Relaxed structures: Ia-3 Y2O3(110) on Pm-3m SrTiO3(110)

1 cell of Y2O3(110) on 4 of SrTiO3(110), with [1-1-1] along [1-12]; the film is strained by +4.3% and +4.3% in the plane and −3.0% along its normal. The learned potential PET-MAD placed the film on the substrate, for up to three pairs of terminations. DFT then relaxed up to 6 Å on each side of the interface, with the rest of the substrate held and the rest of the film rigid, and the same atoms of each slab alone.

The interface (144 O, 28 Sr, 28 Ti and 40 Y atoms), relaxed in r2SCAN+rVV10:
240
Lattice="7.804 5.5182 0 -7.804 5.5182 0 0 0 50.4" pbc="T T F"
O -5.85 4.438 6.574
O -1.948 4.438 6.574
O 1.954 4.438 6.574
O 5.856 4.438 6.574
O 0.002 2.602 7.48
O -3.9 8.12 7.48
O 0.002 8.12 7.48
O 3.904 8.12 7.48
Ti -1.95 3.034 7.603
Ti 1.952 3.034 7.603
Ti -1.95 8.552 7.603
Ti 1.952 8.552 7.603
Sr 0.002 0.075 7.656
Sr -3.901 5.593 7.656
Sr 0.002 5.593 7.656
Sr 3.903 5.593 7.656
O -5.852 6.721 8.893
O -1.95 6.721 8.893
O 1.952 6.721 8.893
O 5.854 6.721 8.893
O -1.952 3.964 9.153
O 1.95 3.964 9.153
O -1.952 9.482 9.153
O 1.951 9.482 9.153
Sr -3.901 2.793 10.426
Sr 0.001 2.793 10.426
Sr 3.903 2.793 10.426
O -3.902 5.502 10.388
O 0 5.502 10.388
O 3.902 5.502 10.388
Ti -5.851 5.583 10.38
Ti -1.949 5.583 10.38
Ti 1.953 5.583 10.38
Ti 5.855 5.583 10.38
Sr 0.001 8.312 10.426
O 0 11.02 10.388
O -1.951 1.38 11.773
O 1.951 1.38 11.773
O -5.853 4.139 11.773
O -1.951 4.139 11.773
O 1.951 4.139 11.773
O 5.853 4.139 11.773
O -1.951 6.898 11.773
O 1.951 6.898 11.773
Sr 0 0 13.152
O -3.902 2.759 13.152
Ti -1.951 2.759 13.152
O 0 2.759 13.152
Ti 1.951 2.759 13.152
O 3.902 2.759 13.152
Sr -3.902 5.518 13.152
Sr 0 5.518 13.152
Sr 3.902 5.518 13.152
Ti -1.951 8.277 13.152
O 0 8.277 13.152
Ti 1.951 8.277 13.152
O -1.951 1.38 14.532
O 1.951 1.38 14.532
O -5.853 4.139 14.532
O -1.951 4.139 14.532
O 1.951 4.139 14.532
O 5.853 4.139 14.532
O -1.951 6.898 14.532
O 1.951 6.898 14.532
O 0 0 15.911
Sr -3.902 2.759 15.911
Sr 0 2.759 15.911
Sr 3.902 2.759 15.911
Ti -5.853 5.518 15.911
O -3.902 5.518 15.911
Ti -1.951 5.518 15.911
O 0 5.518 15.911
Ti 1.951 5.518 15.911
O 3.902 5.518 15.911
Ti 5.853 5.518 15.911
Sr 0 8.277 15.911
O -1.951 1.38 17.291
O 1.951 1.38 17.291
O -5.853 4.139 17.291
O -1.951 4.139 17.291
O 1.951 4.139 17.291
O 5.853 4.139 17.291
O -1.951 6.898 17.291
O 1.951 6.898 17.291
Sr 0 0 18.671
O -3.902 2.759 18.671
Ti -1.951 2.759 18.671
O 0 2.759 18.671
Ti 1.951 2.759 18.671
O 3.902 2.759 18.671
Sr -3.902 5.518 18.671
Sr 0 5.518 18.671
Sr 3.902 5.518 18.671
Ti -1.951 8.277 18.671
O 0 8.277 18.671
Ti 1.951 8.277 18.671
O -5.847 4.166 19.962
O -1.935 4.188 19.963
O 1.947 4.184 19.958
O 5.854 4.179 19.965
O 1.952 6.935 20.147
O -1.952 1.431 20.156
O 1.957 1.427 20.155
O -1.943 6.946 20.159
Sr -3.916 2.773 21.312
Sr 0.004 2.768 21.306
Sr 3.886 2.773 21.316
Sr -0.001 8.296 21.316
O -3.885 5.478 21.39
O 0.012 5.495 21.436
O 3.912 5.479 21.393
O 0.001 10.999 21.387
Ti -5.888 5.55 21.501
Ti -1.993 5.537 21.464
Ti 1.927 5.539 21.467
Ti 5.828 5.536 21.468
O -1.933 3.814 22.523
O 1.943 3.814 22.518
O -1.96 9.346 22.54
O 1.955 9.344 22.527
O -5.85 6.497 23.086
O -1.957 6.506 23.106
O 5.851 6.511 23.095
O 1.981 6.555 23.069
Ti -1.928 2.807 23.974
Ti 1.938 2.845 24.013
Ti -1.989 8.326 23.991
Ti 1.959 8.368 24.001
O 0.011 2.509 24.094
O -3.928 8.041 24.093
O 0.016 8.097 24.118
O 3.922 8.111 24.125
Sr 0.017 5.57 24.427
Sr 3.909 5.546 24.537
Sr -3.848 5.505 24.643
Sr -0.067 10.972 24.64
O -1.867 4.131 25.226
O -5.826 4.188 25.236
O 1.926 4.237 25.154
O -2.022 9.571 25.273
O 3.903 5.752 27.002
O -0.154 10.727 27.126
O -0.009 5.783 27.234
O -3.716 5.286 27.277
Y -1.57 4.262 27.376
Y 1.96 4.357 27.408
O 0.25 2.95 27.529
Y 5.493 4.149 27.52
Y -5.862 4.496 27.458
O 3.591 2.95 27.583
O 2.045 8.287 28.71
Y -0.281 1.302 28.807
O -2.204 2.799 28.876
Y 3.875 6.836 29.005
Y -3.881 6.877 28.982
O -1.773 7.9 28.958
O -5.993 5.78 29.217
Y 0.272 6.892 29.229
O 2.107 5.425 29.368
O 5.664 5.397 29.353
O 0.025 2.43 30.733
O 3.636 2.868 30.731
Y -5.566 4.054 30.723
O -3.585 5.366 30.839
Y -1.983 3.714 30.926
O -0.374 5.381 30.87
Y -1.982 9.178 30.88
O 0.255 8.374 31.037
Y 1.644 4.042 31.091
O 3.788 7.959 31.058
O 5.946 5.365 32.38
O -6.062 5.321 32.453
Y -4.21 6.837 32.464
O 2.083 5.72 32.598
Y -0.027 1.285 32.687
Y -0.025 6.804 32.687
O -2.139 7.888 32.778
O -1.797 2.767 32.92
Y 4.157 6.769 32.91
O 1.801 2.723 32.994
O -0.286 5.24 34.333
O -3.86 5.664 34.334
Y -1.704 9.568 34.284
O 0.3 8.246 34.449
Y -5.882 4.379 34.501
Y 1.921 4.429 34.503
O 3.545 8.245 34.554
O -0.099 0.143 34.671
Y -2.254 4.052 34.719
O 4.13 5.235 34.67
O 2.042 2.721 36.009
Y -0.304 6.774 36.094
O -2.157 8.285 36.085
O -1.817 2.367 36.224
Y -3.926 6.803 36.316
Y 3.875 6.801 36.317
O 1.761 5.719 36.41
Y 0.256 1.314 36.538
O -5.697 5.322 36.549
O -2.093 5.367 36.623
Y 2.202 4.034 37.914
O 0.046 7.948 37.963
O 3.618 8.369 37.963
Y -1.972 3.658 38.13
O 4.205 5.361 38.08
Y -1.976 9.228 38.133
O 7.453 5.363 38.185
O 0.233 2.848 38.3
O -3.998 7.942 38.301
Y 1.649 9.558 38.349
O -1.886 5.358 39.63
O 1.743 5.316 39.699
Y 3.586 6.829 39.719
Y -0.014 1.277 39.934
O -5.709 5.713 39.872
Y -0.019 6.801 39.912
O -2.139 2.346 40.009
Y -3.617 6.749 40.124
O -1.796 8.268 40.184
O 1.793 8.25 40.256
Y -1.702 3.974 41.57
O 3.944 5.588 41.558
O -0.286 10.741 41.63
O 0.273 2.723 41.667
Y 1.908 4.348 41.779
O 3.586 2.693 41.864
Y -5.887 4.448 41.886
O -0.078 5.642 41.877
O -3.665 5.247 41.969
Y -2.192 9.469 42.148
O -2.19 2.638 43.214
O 1.983 8.181 43.208
Y -0.401 1.183 43.277
Y 3.92 6.698 43.419
Y -3.93 6.78 43.415
O -6.019 6.106 43.541
O -1.797 7.642 43.484
Y 0.385 6.839 43.58
O 2.028 5.389 43.726
O 5.679 5.425 43.798

The strained slab of Ia-3 Y2O3(110) alone (60 O and 40 Y atoms), relaxed in r2SCAN+rVV10:
100
Lattice="7.804 5.5182 0 -7.804 5.5182 0 0 0 30.24" pbc="T T F"
O 3.839 5.687 6.792
Y -1.579 4.183 6.94
O -0.22 10.505 6.899
O 0.236 2.888 6.98
Y 1.973 4.423 7.095
Y -5.879 4.527 7.086
O -3.672 5.103 7.074
O 3.545 2.942 7.233
Y 5.459 4.205 7.231
O -0.088 5.65 7.151
O 2.029 8.317 8.334
Y -0.277 1.296 8.392
O -2.139 2.804 8.503
Y -3.84 6.849 8.61
O -1.798 7.934 8.635
Y 3.859 6.86 8.665
O -5.99 5.766 8.801
Y 0.236 6.9 8.929
O 2.105 5.409 9.038
O 5.636 5.413 9.026
O 0.049 2.416 10.346
O 3.637 2.86 10.385
Y -5.56 4.071 10.362
O -3.587 5.372 10.496
Y -1.989 9.187 10.55
Y -1.966 3.728 10.566
O -0.37 5.386 10.577
O 3.796 7.981 10.705
O 0.261 8.396 10.71
Y 1.657 4.035 10.759
O 5.957 5.375 12.035
O -6.051 5.331 12.109
Y -4.199 6.848 12.12
Y -0.016 1.295 12.343
O 2.094 5.73 12.254
Y -0.014 6.815 12.343
O -2.128 7.898 12.433
O -1.786 2.778 12.576
Y 4.168 6.78 12.566
O 1.812 2.734 12.65
Y -1.693 9.579 13.94
O -0.274 5.251 13.989
O -3.849 5.675 13.99
O 0.311 8.257 14.105
Y -5.87 4.389 14.157
Y 1.932 4.44 14.159
O 3.556 8.255 14.21
O -0.088 0.154 14.327
O 4.141 5.245 14.326
Y -2.243 4.063 14.375
O 2.053 2.732 15.665
O -2.146 8.296 15.741
Y -0.293 6.785 15.751
O -1.806 2.377 15.88
Y -3.915 6.814 15.973
Y 3.886 6.812 15.973
O 1.772 5.73 16.067
Y 0.267 1.325 16.194
O -5.686 5.333 16.205
O -2.082 5.377 16.279
Y 2.213 4.045 17.57
O 0.057 7.959 17.619
O 3.629 8.38 17.619
O 4.216 5.372 17.736
Y -1.961 3.668 17.786
O 7.464 5.374 17.841
Y -1.965 9.239 17.789
O 0.244 2.859 17.956
O -3.987 7.953 17.957
Y 1.66 9.569 18.005
O -1.874 5.369 19.286
O 1.754 5.326 19.355
Y 3.597 6.84 19.375
O -5.698 5.723 19.528
Y -0.003 1.288 19.59
Y -0.008 6.811 19.568
O -2.128 2.357 19.665
Y -3.606 6.759 19.78
O -1.784 8.279 19.84
O 1.804 8.261 19.912
Y -1.691 3.985 21.226
O 3.955 5.599 21.214
O 0.284 2.734 21.323
O -0.275 10.752 21.286
Y 1.919 4.358 21.436
O 3.597 2.703 21.52
Y -5.876 4.459 21.542
O -0.067 5.653 21.533
O -3.654 5.258 21.625
Y -2.181 9.48 21.804
Y -0.39 1.194 22.933
O -2.179 2.649 22.87
O 1.994 8.192 22.864
Y 3.931 6.709 23.075
Y -3.919 6.791 23.071
O -1.786 7.653 23.14
O -6.008 6.117 23.197
Y 0.396 6.849 23.236
O 2.039 5.399 23.382
O 5.69 5.435 23.454

The interface (144 O, 28 Sr, 28 Ti and 40 Y atoms), relaxed in r2SCAN+rVV10:
240
Lattice="7.804 5.5182 0 -7.804 5.5182 0 0 0 50.4" pbc="T T F"
O -5.85 4.438 6.581
O -1.948 4.438 6.581
O 1.954 4.438 6.581
O 5.856 4.438 6.581
O 0.002 2.602 7.487
O -3.9 8.12 7.487
O 0.002 8.12 7.487
O 3.904 8.12 7.487
Ti -1.95 3.034 7.61
Ti 1.952 3.034 7.61
Ti -1.95 8.552 7.61
Ti 1.952 8.552 7.61
Sr 0.002 0.075 7.663
Sr -3.901 5.593 7.663
Sr 0.002 5.593 7.663
Sr 3.903 5.593 7.663
O -5.852 6.721 8.9
O -1.95 6.721 8.9
O 1.952 6.721 8.9
O 5.854 6.721 8.9
O -1.952 3.964 9.16
O 1.95 3.964 9.16
O -1.952 9.482 9.16
O 1.951 9.482 9.16
Sr -3.901 2.793 10.434
Sr 0.001 2.793 10.434
Sr 3.903 2.793 10.434
O -3.902 5.502 10.395
O 0 5.502 10.395
O 3.902 5.502 10.395
Ti -5.851 5.583 10.387
Ti -1.949 5.583 10.387
Ti 1.953 5.583 10.387
Ti 5.855 5.583 10.387
Sr 0.001 8.312 10.434
O 0 11.02 10.395
O -1.951 1.38 11.78
O 1.951 1.38 11.78
O -5.853 4.139 11.78
O -1.951 4.139 11.78
O 1.951 4.139 11.78
O 5.853 4.139 11.78
O -1.951 6.898 11.78
O 1.951 6.898 11.78
Sr 0 0 13.16
O -3.902 2.759 13.16
Ti -1.951 2.759 13.16
O 0 2.759 13.16
Ti 1.951 2.759 13.16
O 3.902 2.759 13.16
Sr -3.902 5.518 13.16
Sr 0 5.518 13.16
Sr 3.902 5.518 13.16
Ti -1.951 8.277 13.16
O 0 8.277 13.16
Ti 1.951 8.277 13.16
O -1.951 1.38 14.539
O 1.951 1.38 14.539
O -5.853 4.139 14.539
O -1.951 4.139 14.539
O 1.951 4.139 14.539
O 5.853 4.139 14.539
O -1.951 6.898 14.539
O 1.951 6.898 14.539
O 0 0 15.919
Sr -3.902 2.759 15.919
Sr 0 2.759 15.919
Sr 3.902 2.759 15.919
Ti -5.853 5.518 15.919
O -3.902 5.518 15.919
Ti -1.951 5.518 15.919
O 0 5.518 15.919
Ti 1.951 5.518 15.919
O 3.902 5.518 15.919
Ti 5.853 5.518 15.919
Sr 0 8.277 15.919
O -1.951 1.38 17.298
O 1.951 1.38 17.298
O -5.853 4.139 17.298
O -1.951 4.139 17.298
O 1.951 4.139 17.298
O 5.853 4.139 17.298
O -1.951 6.898 17.298
O 1.951 6.898 17.298
Sr 0 0 18.678
O -3.902 2.759 18.678
Ti -1.951 2.759 18.678
O 0 2.759 18.678
Ti 1.951 2.759 18.678
O 3.902 2.759 18.678
Sr -3.902 5.518 18.678
Sr 0 5.518 18.678
Sr 3.902 5.518 18.678
Ti -1.951 8.277 18.678
O 0 8.277 18.678
Ti 1.951 8.277 18.678
O -5.83 4.158 19.979
O -1.97 4.172 19.965
O 1.974 4.184 19.971
O 5.824 4.174 19.979
O -1.958 1.422 20.159
O 1.959 1.429 20.17
O -1.953 6.942 20.164
O 1.952 6.934 20.151
Sr -3.909 2.795 21.304
Sr 0.007 2.761 21.323
Sr 3.906 2.762 21.317
O -0.007 5.453 21.35
Sr -0.003 8.282 21.342
O 0.007 10.973 21.326
O -3.9 5.485 21.43
Ti 1.912 5.54 21.449
Ti -5.856 5.542 21.515
Ti -1.959 5.536 21.493
O 3.897 5.513 21.494
Ti 5.9 5.541 21.466
O -1.93 3.808 22.529
O 1.961 3.828 22.545
O -1.968 9.349 22.559
O 1.938 9.346 22.566
O -5.892 6.503 23.108
O -1.912 6.53 23.09
O 1.833 6.532 23.071
O 5.963 6.49 23.087
Ti -1.938 2.787 23.986
Ti 1.937 2.832 24.015
O 3.906 7.969 24.025
Ti 1.967 8.325 24.018
Ti -1.958 8.363 24.031
Sr 3.884 5.435 24.108
O -3.909 8.044 24.08
O 0.033 2.549 24.173
O -0.039 8.124 24.227
Sr -3.885 5.514 24.615
Sr -0.038 5.526 24.643
Sr 0.025 10.967 24.919
O -1.974 4.074 25.219
O 2.001 4.201 25.227
O 5.719 4.188 25.275
O 2.035 9.558 25.318
O -3.798 5.463 27.04
O -0.104 5.493 27.098
O 0.054 10.397 27.307
Y 1.57 3.904 27.407
Y -2.008 4.014 27.477
Y -2.063 9.533 27.542
O 3.663 3.083 27.642
Y -5.528 4.084 27.614
O -0.139 2.596 27.675
O -3.747 2.653 27.704
Y -3.7 6.811 28.877
O 5.529 5.596 28.987
Y -0.055 0.857 29.07
O 1.959 5.223 29.07
Y -0.02 6.469 29.143
O -1.666 8.1 29.114
O 1.586 8.114 29.243
O -2.03 5.212 29.346
O -5.643 5.594 29.291
Y 3.573 6.843 29.378
O 0.096 2.589 30.656
Y 5.505 4.067 30.815
O -4.118 8.067 30.771
O -3.782 2.97 30.912
Y 1.914 4.039 31.029
Y 1.894 9.555 30.989
O -0.213 10.64 31.06
Y -1.694 4.01 31.21
O 0.139 5.511 31.229
O 3.767 5.47 31.308
Y 0.236 1.279 32.581
O 1.652 7.98 32.63
O -1.92 8.402 32.63
O -5.564 5.47 32.747
Y -3.942 7.121 32.8
Y 3.866 7.173 32.797
O -2.317 5.468 32.852
O -1.733 2.465 32.967
O 1.84 2.889 32.968
Y -0.317 6.791 33.016
O 3.98 5.466 34.306
O 7.58 5.51 34.379
Y 1.628 9.512 34.391
O 0.117 5.112 34.525
Y -1.991 4.027 34.614
Y -1.993 9.546 34.614
O -4.105 2.943 34.704
Y 2.191 4.062 34.836
O -3.763 8.064 34.847
O -0.165 8.108 34.921
Y 4.134 6.781 36.211
O -5.826 5.167 36.26
O -2.252 5.591 36.26
Y -0.044 0.934 36.428
O -1.666 2.585 36.376
Y -0.046 6.402 36.43
O 1.579 2.586 36.481
O 5.739 5.17 36.598
O 2.164 5.597 36.597
Y -4.22 6.779 36.646
O 0.076 8.11 37.936
Y -2.271 4.057 38.021
O 3.681 8.065 38.012
O 4.021 2.946 38.151
Y 1.909 4.03 38.244
Y 1.912 9.546 38.243
O -0.205 5.112 38.337
O -7.664 5.509 38.476
Y -1.71 9.517 38.465
O -4.059 5.465 38.55
Y 0.232 6.81 39.834
O 1.635 2.444 39.873
O -1.897 2.856 39.881
O 2.262 5.458 40.004
Y 3.859 7.112 40.025
Y -3.914 7.172 40.042
O 5.482 5.469 40.091
Y -0.343 1.255 40.227
O -1.746 7.985 40.201
O 1.842 8.428 40.241
O -3.744 5.432 41.567
O -0.21 5.44 41.558
Y 1.664 3.946 41.666
O 0.076 10.592 41.793
Y -1.968 3.985 41.932
O 3.691 2.906 41.958
Y -2.067 9.511 41.989
O 4.036 8.031 42.091
Y -5.64 4.026 42.209
O -0.131 2.529 42.259
O 1.99 5.184 43.443
Y -3.568 6.632 43.376
O -1.648 7.904 43.368
Y -0.033 0.801 43.513
O 5.567 5.737 43.532
Y -0.08 6.417 43.508
O 1.661 7.957 43.624
O -5.694 5.852 43.706
Y 3.473 6.658 43.669
O -1.949 5.148 43.804

The strained slab of Ia-3 Y2O3(110) alone (60 O and 40 Y atoms), relaxed in r2SCAN+rVV10:
100
Lattice="7.804 5.5182 0 -7.804 5.5182 0 0 0 30.24" pbc="T T F"
O -3.787 5.37 6.788
O -0.144 5.401 6.854
Y 1.502 3.953 7.019
O 3.684 3.157 7.114
O 0.104 10.2 7.06
Y -2.033 4.098 7.17
Y -1.982 9.53 7.177
Y -5.514 4.096 7.32
O -3.727 2.645 7.378
O -0.096 2.616 7.39
Y -3.719 6.842 8.446
O 5.554 5.544 8.614
Y -0.036 0.823 8.709
O 1.951 5.159 8.712
O -1.7 8.101 8.724
Y -0.02 6.447 8.807
O 1.615 8.074 8.92
O -2.053 5.213 9.025
O -5.631 5.575 8.956
Y 3.582 6.82 9.019
O 0.091 2.549 10.328
O -4.123 8.047 10.397
Y 5.502 4.042 10.459
O -3.775 2.934 10.57
Y 1.905 3.996 10.675
Y 1.901 9.524 10.654
O -0.209 10.606 10.708
Y -1.698 3.974 10.867
O 3.774 5.444 10.945
O 0.139 5.481 10.88
Y 0.236 1.247 12.232
O 1.653 7.949 12.281
O -1.92 8.37 12.281
O -5.564 5.438 12.398
Y 3.866 7.142 12.448
O -2.316 5.436 12.503
Y -3.941 7.089 12.451
O -1.733 2.433 12.618
O 1.841 2.857 12.619
Y -0.316 6.76 12.667
O 3.98 5.435 13.957
O 7.58 5.479 14.03
Y 1.629 9.48 14.042
O 0.118 5.08 14.176
Y -1.99 3.995 14.265
Y -1.992 9.515 14.265
O -4.105 2.912 14.355
Y 2.192 4.03 14.487
O -3.762 8.032 14.498
O -0.164 8.076 14.572
O -5.826 5.135 15.911
O -2.251 5.559 15.911
Y 4.135 6.75 15.862
O -1.666 2.553 16.027
Y -0.043 0.903 16.079
O 1.58 2.555 16.132
Y -0.045 6.371 16.081
O 5.74 5.138 16.249
O 2.165 5.565 16.248
Y -4.22 6.747 16.297
O 0.076 8.078 17.587
Y -2.27 4.025 17.672
O 3.681 8.033 17.663
O 4.021 2.914 17.802
Y 1.909 3.998 17.895
Y 1.912 9.514 17.894
O -0.205 5.08 17.988
O -7.663 5.477 18.127
Y -1.71 9.485 18.116
O -4.059 5.433 18.201
O 1.635 2.412 19.524
O -1.897 2.824 19.532
Y 0.233 6.778 19.485
O 2.262 5.426 19.655
O 5.482 5.438 19.742
Y -3.914 7.14 19.693
Y 3.86 7.08 19.676
Y -0.343 1.223 19.878
O -1.745 7.954 19.852
O 1.842 8.396 19.892
O -3.743 5.4 21.218
O -0.21 5.409 21.209
Y 1.664 3.915 21.317
O 0.077 10.56 21.444
O 3.691 2.874 21.609
Y -1.967 3.953 21.583
Y -2.066 9.479 21.64
O 4.036 7.999 21.742
O -0.131 2.498 21.91
Y -5.639 3.995 21.86
Y -3.567 6.6 23.027
O -1.648 7.872 23.019
O 1.99 5.153 23.094
Y -0.033 0.769 23.164
O 5.567 5.706 23.183
Y -0.08 6.385 23.159
Y 3.474 6.626 23.32
O 1.662 7.925 23.275
O -5.693 5.821 23.357
O -1.948 5.117 23.455
